Relaxed structures: Cmcm TiSi2(021) on Pm-3n Nb3Te(110)

3 cells of TiSi2(021) on 2 of Nb3Te(110), with [3-12] along [1-11]; the film is strained by −0.6% and −2.7% in the plane and +0.7% along its normal. The learned potential PET-MAD placed the film on the substrate, for up to three pairs of terminations. DFT then relaxed up to 6 Å on each side of the interface, with the rest of the substrate held and the rest of the film rigid, and the same atoms of each slab alone.

The interface (48 Nb, 48 Si, 16 Te and 24 Ti atoms), relaxed in r2SCAN+rVV10:
136
Lattice="5.2535 7.4296 0 -5.2535 7.4296 0 0 0 40.32" pbc="T T F"
Te 0.001 0.013 6.734
Te 0.001 7.442 6.734
Te -2.631 11.133 6.738
Te 2.622 11.133 6.738
Nb -0.004 4.557 7.709
Nb -2.624 6.591 7.709
Nb 2.63 6.591 7.709
Nb -0.004 11.987 7.709
Nb -1.311 1.857 8.651
Nb 1.315 1.858 8.653
Nb -1.311 9.287 8.651
Nb 1.315 9.288 8.653
Nb -2.626 4.691 9.492
Nb 2.628 4.691 9.492
Nb -0.001 6.457 9.488
Nb -0.001 13.887 9.488
Te 0.001 3.717 10.454
Te -2.627 7.431 10.455
Te 2.627 7.431 10.455
Te 0.001 11.147 10.454
Nb 0 0.93 11.354
Nb 0 8.36 11.354
Nb -2.626 10.214 11.353
Nb 2.627 10.214 11.353
Nb -3.94 5.572 12.293
Nb -1.313 5.572 12.293
Nb 1.313 5.572 12.293
Nb 3.94 5.572 12.293
Nb 0 2.786 13.222
Nb -2.627 8.358 13.222
Nb 2.627 8.358 13.222
Nb 0 10.216 13.222
Te 0 0 14.151
Te -2.627 3.715 14.151
Te 2.627 3.715 14.151
Te 0 7.43 14.151
Nb 0 4.644 15.079
Nb -2.627 6.501 15.079
Nb 2.627 6.501 15.079
Nb 0 12.073 15.079
Nb -1.309 1.866 16.002
Nb 1.309 1.866 16.002
Nb -1.322 9.291 15.978
Nb 1.323 9.291 15.979
Nb -2.601 4.661 16.937
Nb 2.6 4.661 16.937
Nb 0.001 6.463 16.915
Nb 0 13.956 16.956
Te -0.001 11.213 17.846
Te -2.635 7.391 17.867
Te 2.636 7.392 17.869
Te -0.001 3.724 17.984
Nb 0 8.459 18.602
Nb -2.63 10.197 18.733
Nb 2.629 10.2 18.736
Nb 0.001 0.988 18.824
Nb -1.295 12.962 19.841
Nb 1.295 12.963 19.834
Nb -1.333 5.542 19.987
Nb 1.334 5.541 19.982
Nb -2.638 8.304 20.547
Nb 2.642 8.309 20.548
Nb -0.001 10.277 20.578
Si 0.004 7.676 20.933
Nb -0.003 2.8 21.155
Si -2.533 10.847 21.225
Si 2.524 10.851 21.234
Si 0.004 0.045 21.337
Si -1.772 6.917 22.395
Si 1.788 6.915 22.393
Ti 0.013 12.043 22.799
Ti -1.679 4.594 23.116
Ti 1.7 4.593 23.117
Ti -3.48 8.799 23.194
Ti 0.013 8.836 23.191
Ti 3.496 8.798 23.196
Si -3.538 6.287 23.902
Si 0.01 6.322 23.947
Si 3.558 6.286 23.899
Si 0.009 3.063 23.974
Si -1.703 10.615 24.031
Si 1.725 10.616 24.035
Si 0.01 0.988 25.026
Si -1.741 8.501 25.05
Si 1.761 8.5 25.052
Si 0.01 12.859 25.414
Si -1.761 5.482 25.481
Si 1.781 5.482 25.48
Ti -1.744 2.934 26.034
Ti 1.764 2.934 26.033
Ti 0.01 10.365 26.062
Ti -3.5 7.196 26.407
Ti 0.01 7.227 26.418
Ti 3.52 7.196 26.407
Si 0.01 4.654 27.013
Si -1.738 12.08 27.023
Si 1.758 12.08 27.023
Si 0.01 1.629 27.393
Si -1.741 9.059 27.393
Si 1.761 9.059 27.393
Si -1.741 6.87 28.242
Si 1.761 6.871 28.242
Si 0.01 14.3 28.242
Si -1.741 3.84 28.604
Si 1.761 3.84 28.604
Si 0.01 11.27 28.604
Ti -3.493 8.757 29.227
Ti 0.009 8.757 29.227
Ti 3.512 8.757 29.227
Ti -3.493 5.558 29.502
Ti 0.009 5.558 29.502
Ti 3.511 5.558 29.502
Si 0.012 3.053 30.177
Si -1.739 10.483 30.177
Si 1.763 10.483 30.177
Si 0.008 0.082 30.571
Si -1.744 7.512 30.571
Si 1.759 7.512 30.571
Si -1.742 5.3 31.371
Si 1.76 5.3 31.371
Si 0.009 12.729 31.371
Si -3.491 9.623 31.806
Si 0.011 9.623 31.806
Si 3.513 9.623 31.806
Ti -3.494 7.089 32.382
Ti 0.008 7.089 32.382
Ti 3.511 7.089 32.382
Ti 0.009 3.961 32.651
Ti -1.742 11.39 32.651
Ti 1.76 11.39 32.651
Si 0.01 1.466 33.333
Si -1.741 8.896 33.333
Si 1.761 8.896 33.333
Si -1.743 5.556 33.693
Si 1.759 5.556 33.693
Si 0.008 12.985 33.693

The strained slab of Cmcm TiSi2(021) alone (48 Si and 24 Ti atoms), relaxed in r2SCAN+rVV10:
72
Lattice="5.2535 7.4296 0 -5.2535 7.4296 0 0 0 25.6" pbc="T T F"
Si 0.011 2.976 6.916
Si -1.741 10.405 6.916
Si 1.762 10.405 6.916
Si -1.74 7.11 7.19
Si 1.762 7.11 7.19
Si 0.01 14.54 7.19
Ti -1.741 4.609 7.926
Ti 1.762 4.609 7.926
Ti 0.011 12.039 7.926
Ti -3.492 8.931 8.238
Ti 0.011 8.931 8.238
Ti 3.513 8.931 8.238
Si -3.492 6.388 8.739
Si 0.011 6.388 8.739
Si 3.513 6.388 8.739
Si 0.011 3.265 9.228
Si -1.741 10.695 9.228
Si 1.762 10.695 9.228
Si 0.011 1.05 10.027
Si -1.74 8.48 10.027
Si 1.762 8.48 10.027
Si -1.74 5.512 10.395
Si 1.762 5.512 10.395
Si 0.011 12.942 10.395
Ti -1.741 2.985 11.081
Ti 1.762 2.985 11.081
Ti 0.011 10.414 11.081
Ti -3.492 7.234 11.378
Ti 0.011 7.234 11.378
Ti 3.513 7.234 11.378
Si 0.011 4.715 11.987
Si -1.74 12.144 11.987
Si 1.762 12.144 11.987
Si 0.01 1.668 12.378
Si -1.741 9.097 12.378
Si 1.762 9.097 12.378
Si -1.74 6.909 13.227
Si 1.762 6.909 13.227
Si 0.011 14.339 13.227
Si -1.74 3.879 13.589
Si 1.762 3.879 13.589
Si 0.011 11.308 13.589
Ti -3.492 8.795 14.212
Ti 0.01 8.795 14.212
Ti 3.513 8.795 14.212
Ti -3.493 5.597 14.486
Ti 0.01 5.597 14.486
Ti 3.512 5.597 14.486
Si 0.013 3.092 15.162
Si -1.738 10.521 15.162
Si 1.764 10.521 15.162
Si 0.008 0.121 15.556
Si -1.743 7.55 15.556
Si 1.759 7.55 15.556
Si -1.741 5.338 16.355
Si 1.761 5.338 16.355
Si 0.01 12.768 16.355
Si -3.49 9.662 16.791
Si 0.012 9.662 16.791
Si 3.514 9.662 16.791
Ti -3.493 7.128 17.366
Ti 0.009 7.128 17.366
Ti 3.511 7.128 17.366
Ti 0.01 3.999 17.635
Ti -1.741 11.429 17.635
Ti 1.761 11.429 17.635
Si 0.01 1.505 18.318
Si -1.741 8.934 18.318
Si 1.762 8.934 18.318
Si -1.743 5.594 18.677
Si 1.759 5.594 18.677
Si 0.008 13.024 18.677
